Relaxed surfaces of FeBO3 (R-3c)

Miller indices refer to the conventional cell with roughly a = 4.6 Å, c = 14.5 Å. A slab's termination, or an adsorbate's site, needn't be the most stable one. Unless it was free, the lattice is the bulk crystal's, which may come from another functional.

A (10-14) slab with O added as an adsorbate (B12Fe12O37), relaxed in r2SCAN with the first 36 atoms held:
61
Lattice="4.624 7.1991 0 -4.624 7.1991 0 0 0 21.1123" pbc="T T F"
O 0.8 1.502 5.875
O -0.801 5.102 5.874
O 0.8 8.701 5.875
O -0.801 12.301 5.874
O -1.34 2.398 6.499
O -3.284 5.997 6.499
O 1.339 5.997 6.499
O -1.34 9.597 6.499
B 0.054 2.397 6.558
B -0.054 5.997 6.557
B 0.054 9.596 6.558
B -0.054 13.196 6.557
Fe -2.231 4.222 6.711
Fe 2.393 4.222 6.711
Fe -2.393 7.821 6.711
Fe 2.231 7.821 6.711
O 0.694 3.33 7.393
O -0.694 6.93 7.393
O 3.93 6.93 7.393
O 0.694 10.529 7.393
O -1.621 4.497 8.542
O -3.003 8.097 8.542
O 1.621 8.097 8.542
O -1.621 11.696 8.542
Fe 0 0 9.306
O -0.933 1.8 9.306
Fe 0 3.6 9.306
B -2.324 5.399 9.306
O 0.933 5.399 9.306
B 2.3 5.399 9.306
Fe 0 7.199 9.306
B -2.3 8.999 9.306
O -0.933 8.999 9.306
B 2.324 8.999 9.306
Fe 0 10.799 9.306
O 0.933 12.598 9.306
O 1.633 2.696 10.081
O -1.633 6.318 10.066
O 3 6.293 10.083
O 1.612 9.885 10.083
O -0.733 3.881 11.067
O -0.673 11.097 11.209
O 0.633 7.441 11.278
O -3.911 7.53 11.304
Fe -2.274 10.211 11.836
Fe -2.14 6.503 11.942
Fe 2.279 6.464 11.894
B -0.098 1.153 12.023
Fe 2.28 10.187 11.956
O 1.361 4.659 12.139
O 3.176 8.317 12.072
B 0.035 8.417 12.097
B -0.046 12.039 12.071
O 1.337 12.024 12.131
O -1.375 8.425 12.181
B -0.099 4.459 12.273
O 0.574 2.206 12.74
O 0.78 9.333 12.737
O -0.83 12.904 12.739
O -0.802 5.571 12.782
O -0.325 3.256 13.258

A (10-14) slab with O added as an adsorbate (B12Fe12O37, net moment 2 μB), relaxed in r2SCAN with the first 36 atoms held:
61
Lattice="4.624 7.1991 0 -4.624 7.1991 0 0 0 21.1123" pbc="T T F"
O 0.8 1.502 5.875
O -0.801 5.102 5.874
O 0.8 8.701 5.875
O -0.801 12.301 5.874
O -1.34 2.398 6.499
O -3.284 5.997 6.499
O 1.339 5.997 6.499
O -1.34 9.597 6.499
B 0.054 2.397 6.558
B -0.054 5.997 6.557
B 0.054 9.596 6.558
B -0.054 13.196 6.557
Fe -2.231 4.222 6.711
Fe 2.393 4.222 6.711
Fe -2.393 7.821 6.711
Fe 2.231 7.821 6.711
O 0.694 3.33 7.393
O -0.694 6.93 7.393
O 3.93 6.93 7.393
O 0.694 10.529 7.393
O -1.621 4.497 8.542
O -3.003 8.097 8.542
O 1.621 8.097 8.542
O -1.621 11.696 8.542
Fe 0 0 9.306
O -0.933 1.8 9.306
Fe 0 3.6 9.306
B -2.324 5.399 9.306
O 0.933 5.399 9.306
B 2.3 5.399 9.306
Fe 0 7.199 9.306
B -2.3 8.999 9.306
O -0.933 8.999 9.306
B 2.324 8.999 9.306
Fe 0 10.799 9.306
O 0.933 12.598 9.306
O 1.62 2.699 10.069
O -1.613 6.299 10.07
O 2.99 6.291 10.096
O 1.622 9.905 10.069
O -0.678 3.871 11.227
O -3.895 7.461 11.21
O -0.709 11.07 11.203
O 0.742 7.468 11.251
Fe -2.22 6.583 11.899
Fe -2.376 10.156 11.885
Fe 2.235 10.189 11.895
B 0.056 1.179 12.02
B -0.038 4.833 12.026
O 1.37 4.847 12.004
B -0.076 12.035 11.978
Fe 2.312 6.591 12.079
O -1.313 8.403 12.105
B 0.085 8.408 12.076
O 3.286 8.36 12.057
O 1.31 12.036 12.092
O 0.784 2.108 12.694
O -0.795 5.699 12.723
O 0.793 9.361 12.715
O -0.813 12.955 12.665
O 1.754 6.891 13.557

A (10-14) slab with O added as an adsorbate (B12Fe12O37), relaxed in r2SCAN with the first 36 atoms held:
61
Lattice="4.624 7.1991 0 -4.624 7.1991 0 0 0 21.1123" pbc="T T F"
O 0.8 1.502 5.875
O -0.801 5.102 5.874
O 0.8 8.701 5.875
O -0.801 12.301 5.874
O -1.34 2.398 6.499
O -3.284 5.997 6.499
O 1.339 5.997 6.499
O -1.34 9.597 6.499
B 0.054 2.397 6.558
B -0.054 5.997 6.557
B 0.054 9.596 6.558
B -0.054 13.196 6.557
Fe -2.231 4.222 6.711
Fe 2.393 4.222 6.711
Fe -2.393 7.821 6.711
Fe 2.231 7.821 6.711
O 0.694 3.33 7.393
O -0.694 6.93 7.393
O 3.93 6.93 7.393
O 0.694 10.529 7.393
O -1.621 4.497 8.542
O -3.003 8.097 8.542
O 1.621 8.097 8.542
O -1.621 11.696 8.542
Fe 0 0 9.306
O -0.933 1.8 9.306
Fe 0 3.6 9.306
B -2.324 5.399 9.306
O 0.933 5.399 9.306
B 2.3 5.399 9.306
Fe 0 7.199 9.306
B -2.3 8.999 9.306
O -0.933 8.999 9.306
B 2.324 8.999 9.306
Fe 0 10.799 9.306
O 0.933 12.598 9.306
O 1.619 2.687 10.092
O -1.63 6.3 10.073
O 3.02 6.292 10.064
O 1.618 9.908 10.058
O -0.701 3.832 11.23
O 0.725 7.44 11.179
O -0.658 11.091 11.209
O -3.907 7.573 11.38
Fe 2.345 6.504 11.887
Fe -2.198 6.599 11.927
Fe -2.282 10.197 11.904
Fe 2.202 10.191 11.899
O 3.137 8.327 12.025
O -1.292 8.364 11.977
B 0.084 8.38 11.995
B -0.06 4.776 12.051
O 1.329 4.777 12.076
B -0.036 12.024 12.063
O 1.352 12.022 12.122
B -0.123 1.109 12.171
O -0.785 5.683 12.74
O 0.778 9.294 12.705
O -0.807 12.895 12.742
O 0.218 2.015 13.178
O -3.024 9.425 13.438

A (10-14) slab with O added as an adsorbate (B12Fe12O37), relaxed in r2SCAN with the first 36 atoms held:
61
Lattice="4.624 7.1991 0 -4.624 7.1991 0 0 0 21.1123" pbc="T T F"
O 0.8 1.502 5.875
O -0.801 5.102 5.874
O 0.8 8.701 5.875
O -0.801 12.301 5.874
O -1.34 2.398 6.499
O -3.284 5.997 6.499
O 1.339 5.997 6.499
O -1.34 9.597 6.499
B 0.054 2.397 6.558
B -0.054 5.997 6.557
B 0.054 9.596 6.558
B -0.054 13.196 6.557
Fe -2.231 4.222 6.711
Fe 2.393 4.222 6.711
Fe -2.393 7.821 6.711
Fe 2.231 7.821 6.711
O 0.694 3.33 7.393
O -0.694 6.93 7.393
O 3.93 6.93 7.393
O 0.694 10.529 7.393
O -1.621 4.497 8.542
O -3.003 8.097 8.542
O 1.621 8.097 8.542
O -1.621 11.696 8.542
Fe 0 0 9.306
O -0.933 1.8 9.306
Fe 0 3.6 9.306
B -2.324 5.399 9.306
O 0.933 5.399 9.306
B 2.3 5.399 9.306
Fe 0 7.199 9.306
B -2.3 8.999 9.306
O -0.933 8.999 9.306
B 2.324 8.999 9.306
Fe 0 10.799 9.306
O 0.933 12.598 9.306
O 1.625 2.727 10.046
O -1.633 6.271 10.122
O 3.008 6.294 10.089
O 1.624 9.889 10.083
O -3.776 7.513 11.064
O -0.705 3.859 11.228
O 0.703 7.495 11.222
O -0.752 11.02 11.201
Fe -2.344 10.202 11.877
Fe 2.305 10.16 11.904
B -0.086 4.833 12.028
Fe -2.395 6.586 11.953
Fe 2.465 6.614 11.958
B 0.101 8.473 12.028
O -1.295 8.606 12.043
O 1.313 11.885 12.038
O 1.314 4.791 12.112
B -0.07 11.908 12.067
B 0.349 0.915 12.326
O 3.525 8.227 12.327
O 0.928 2.253 12.614
O -0.856 5.763 12.663
O 0.913 9.271 12.759
O -0.832 12.757 12.767
O -3.428 7.211 13.222

A (10-14) slab with OH added as an adsorbate (B12Fe12HO37, net moment 1 μB), relaxed in r2SCAN with the first 36 atoms held:
62
Lattice="4.624 7.1991 0 -4.624 7.1991 0 0 0 21.1123" pbc="T T F"
O 0.8 1.502 5.875
O -0.801 5.102 5.874
O 0.8 8.701 5.875
O -0.801 12.301 5.874
O -1.34 2.398 6.499
O -3.284 5.997 6.499
O 1.339 5.997 6.499
O -1.34 9.597 6.499
B 0.054 2.397 6.558
B -0.054 5.997 6.557
B 0.054 9.596 6.558
B -0.054 13.196 6.557
Fe -2.231 4.222 6.711
Fe 2.393 4.222 6.711
Fe -2.393 7.821 6.711
Fe 2.231 7.821 6.711
O 0.694 3.33 7.393
O -0.694 6.93 7.393
O 3.93 6.93 7.393
O 0.694 10.529 7.393
O -1.621 4.497 8.542
O -3.003 8.097 8.542
O 1.621 8.097 8.542
O -1.621 11.696 8.542
Fe 0 0 9.306
O -0.933 1.8 9.306
Fe 0 3.6 9.306
B -2.324 5.399 9.306
O 0.933 5.399 9.306
B 2.3 5.399 9.306
Fe 0 7.199 9.306
B -2.3 8.999 9.306
O -0.933 8.999 9.306
B 2.324 8.999 9.306
Fe 0 10.799 9.306
O 0.933 12.598 9.306
O 1.622 2.699 10.064
O -1.613 6.299 10.07
O 2.979 6.284 10.131
O 1.619 9.905 10.059
O -0.717 3.868 11.184
O -3.895 7.481 11.199
O 0.752 7.47 11.222
O -0.679 11.074 11.201
Fe -2.21 6.569 11.898
Fe -2.368 10.16 11.89
Fe 2.255 10.16 11.889
B 0.085 1.221 12.028
O 1.352 4.703 12.021
B -0.033 4.754 12.018
Fe 2.351 6.599 12.008
O 3.325 8.466 12.048
B -0.04 12.029 11.99
O -1.301 8.361 12.107
B 0.089 8.406 12.055
O 1.346 12.037 12.101
O 0.843 2.083 12.743
O -0.731 5.666 12.741
O 0.786 9.359 12.699
O -0.781 12.959 12.652
H 0.774 6.402 13.604
O 1.669 6.817 13.602

A (10-14) slab with OH added as an adsorbate (B12Fe12HO37, net moment 1 μB), relaxed in r2SCAN with the first 36 atoms held:
62
Lattice="4.624 7.1991 0 -4.624 7.1991 0 0 0 21.1123" pbc="T T F"
O 0.8 1.502 5.875
O -0.801 5.102 5.874
O 0.8 8.701 5.875
O -0.801 12.301 5.874
O -1.34 2.398 6.499
O -3.284 5.997 6.499
O 1.339 5.997 6.499
O -1.34 9.597 6.499
B 0.054 2.397 6.558
B -0.054 5.997 6.557
B 0.054 9.596 6.558
B -0.054 13.196 6.557
Fe -2.231 4.222 6.711
Fe 2.393 4.222 6.711
Fe -2.393 7.821 6.711
Fe 2.231 7.821 6.711
O 0.694 3.33 7.393
O -0.694 6.93 7.393
O 3.93 6.93 7.393
O 0.694 10.529 7.393
O -1.621 4.497 8.542
O -3.003 8.097 8.542
O 1.621 8.097 8.542
O -1.621 11.696 8.542
Fe 0 0 9.306
O -0.933 1.8 9.306
Fe 0 3.6 9.306
B -2.324 5.399 9.306
O 0.933 5.399 9.306
B 2.3 5.399 9.306
Fe 0 7.199 9.306
B -2.3 8.999 9.306
O -0.933 8.999 9.306
B 2.324 8.999 9.306
Fe 0 10.799 9.306
O 0.933 12.598 9.306
O -1.629 6.328 10.045
O 1.623 2.688 10.096
O 3.005 6.285 10.092
O 1.621 9.887 10.089
O -0.752 3.923 11.071
O -3.876 7.415 11.236
O 0.707 7.451 11.219
O -0.694 11.09 11.259
Fe 2.311 6.503 11.906
Fe -2.264 6.595 11.863
Fe -2.411 10.215 11.914
B 0.054 8.385 12.036
Fe 2.331 10.159 12.022
B 0.076 1.115 12.091
O 3.316 8.326 12.104
O -1.356 8.354 12.075
B -0.067 12.059 12.064
O 1.34 12.129 12.092
B -0.253 4.564 12.284
O 1.222 4.703 12.271
O -0.883 5.886 12.569
O 0.779 9.295 12.713
O 0.847 1.971 12.802
O -0.846 12.906 12.767
O -0.886 3.722 13.363
H -0.257 2.975 13.518

A (10-14) slab with O added as an adsorbate (B12Fe12O37), relaxed in HSE06+D4 with the first 36 atoms held:
61
Lattice="4.624 7.1991 0 -4.624 7.1991 0 0 0 21.1123" pbc="T T F"
O 0.8 1.502 5.875
O -0.801 5.102 5.874
O 0.8 8.701 5.875
O -0.801 12.301 5.874
O -1.34 2.398 6.499
O -3.284 5.997 6.499
O 1.339 5.997 6.499
O -1.34 9.597 6.499
B 0.054 2.397 6.558
B -0.054 5.997 6.557
B 0.054 9.596 6.558
B -0.054 13.196 6.557
Fe -2.231 4.222 6.711
Fe 2.393 4.222 6.711
Fe -2.393 7.821 6.711
Fe 2.231 7.821 6.711
O 0.694 3.33 7.393
O -0.694 6.93 7.393
O 3.93 6.93 7.393
O 0.694 10.529 7.393
O -1.621 4.497 8.542
O -3.003 8.097 8.542
O 1.621 8.097 8.542
O -1.621 11.696 8.542
Fe 0 0 9.306
O -0.933 1.8 9.306
Fe 0 3.6 9.306
B -2.324 5.399 9.306
O 0.933 5.399 9.306
B 2.3 5.399 9.306
Fe 0 7.199 9.306
B -2.3 8.999 9.306
O -0.933 8.999 9.306
B 2.324 8.999 9.306
Fe 0 10.799 9.306
O 0.933 12.598 9.306
O 1.637 2.697 10.075
O -1.635 6.32 10.057
O 2.996 6.295 10.075
O 1.613 9.886 10.073
O -0.738 3.875 11.064
O -0.673 11.099 11.198
O 0.63 7.446 11.265
O -3.916 7.539 11.281
Fe -2.277 10.214 11.823
Fe -2.126 6.491 11.933
Fe 2.28 6.468 11.881
Fe 2.273 10.188 11.933
B -0.097 1.163 12
O 1.36 4.658 12.116
O 3.18 8.324 12.056
B 0.034 8.424 12.08
B -0.046 12.044 12.051
O 1.333 12.028 12.111
O -1.374 8.429 12.163
B -0.096 4.451 12.259
O 0.573 2.216 12.712
O 0.78 9.335 12.718
O -0.83 12.907 12.716
O -0.801 5.56 12.771
O -0.296 3.242 13.237

A (10-14) slab with OH added as an adsorbate (B12Fe12HO37, net moment 1 μB), relaxed in HSE06+D4 with the first 36 atoms held:
62
Lattice="4.624 7.1991 0 -4.624 7.1991 0 0 0 21.1123" pbc="T T F"
O 0.8 1.502 5.875
O -0.801 5.102 5.874
O 0.8 8.701 5.875
O -0.801 12.301 5.874
O -1.34 2.398 6.499
O -3.284 5.997 6.499
O 1.339 5.997 6.499
O -1.34 9.597 6.499
B 0.054 2.397 6.558
B -0.054 5.997 6.557
B 0.054 9.596 6.558
B -0.054 13.196 6.557
Fe -2.231 4.222 6.711
Fe 2.393 4.222 6.711
Fe -2.393 7.821 6.711
Fe 2.231 7.821 6.711
O 0.694 3.33 7.393
O -0.694 6.93 7.393
O 3.93 6.93 7.393
O 0.694 10.529 7.393
O -1.621 4.497 8.542
O -3.003 8.097 8.542
O 1.621 8.097 8.542
O -1.621 11.696 8.542
Fe 0 0 9.306
O -0.933 1.8 9.306
Fe 0 3.6 9.306
B -2.324 5.399 9.306
O 0.933 5.399 9.306
B 2.3 5.399 9.306
Fe 0 7.199 9.306
B -2.3 8.999 9.306
O -0.933 8.999 9.306
B 2.324 8.999 9.306
Fe 0 10.799 9.306
O 0.933 12.598 9.306
O 1.626 2.702 10.055
O -1.617 6.301 10.062
O 2.978 6.288 10.12
O 1.622 9.907 10.05
O -0.719 3.874 11.174
O -3.896 7.484 11.188
O 0.746 7.473 11.206
O -0.682 11.081 11.188
Fe -2.213 6.571 11.883
Fe -2.372 10.161 11.875
Fe 2.252 10.16 11.875
B 0.081 1.224 12.011
O 1.344 4.717 12.008
B -0.038 4.763 12
Fe 2.35 6.595 11.987
B 0.084 8.41 12.035
O 3.324 8.463 12.026
B -0.042 12.034 11.973
O -1.303 8.364 12.087
O 1.34 12.04 12.082
O -0.786 12.96 12.634
O 0.84 2.086 12.72
O -0.74 5.672 12.72
O 0.783 9.359 12.675
H 0.796 6.39 13.582
O 1.681 6.819 13.579

A (10-14) slab with OH added as an adsorbate (B12Fe12HO37, net moment 1 μB), relaxed in HSE06+D4 with the first 36 atoms held:
62
Lattice="4.624 7.1991 0 -4.624 7.1991 0 0 0 21.1123" pbc="T T F"
O 0.8 1.502 5.875
O -0.801 5.102 5.874
O 0.8 8.701 5.875
O -0.801 12.301 5.874
O -1.34 2.398 6.499
O -3.284 5.997 6.499
O 1.339 5.997 6.499
O -1.34 9.597 6.499
B 0.054 2.397 6.558
B -0.054 5.997 6.557
B 0.054 9.596 6.558
B -0.054 13.196 6.557
Fe -2.231 4.222 6.711
Fe 2.393 4.222 6.711
Fe -2.393 7.821 6.711
Fe 2.231 7.821 6.711
O 0.694 3.33 7.393
O -0.694 6.93 7.393
O 3.93 6.93 7.393
O 0.694 10.529 7.393
O -1.621 4.497 8.542
O -3.003 8.097 8.542
O 1.621 8.097 8.542
O -1.621 11.696 8.542
Fe 0 0 9.306
O -0.933 1.8 9.306
Fe 0 3.6 9.306
B -2.324 5.399 9.306
O 0.933 5.399 9.306
B 2.3 5.399 9.306
Fe 0 7.199 9.306
B -2.3 8.999 9.306
O -0.933 8.999 9.306
B 2.324 8.999 9.306
Fe 0 10.799 9.306
O 0.933 12.598 9.306
O -1.634 6.329 10.04
O 1.626 2.689 10.088
O 3.002 6.287 10.083
O 1.622 9.887 10.081
O -0.758 3.921 11.061
O -3.874 7.416 11.226
O 0.703 7.451 11.213
O -0.692 11.093 11.245
Fe -2.261 6.591 11.848
Fe 2.315 6.513 11.893
Fe -2.415 10.219 11.903
B 0.054 8.389 12.025
Fe 2.328 10.157 12.002
B -0.067 12.062 12.045
B 0.077 1.118 12.074
O 3.321 8.324 12.088
O -1.354 8.354 12.065
O 1.337 12.134 12.072
B -0.254 4.553 12.261
O 1.209 4.706 12.254
O -0.904 5.886 12.553
O 0.78 9.294 12.699
O -0.85 12.902 12.746
O 0.847 1.974 12.779
O -0.891 3.727 13.342
H -0.266 2.985 13.502
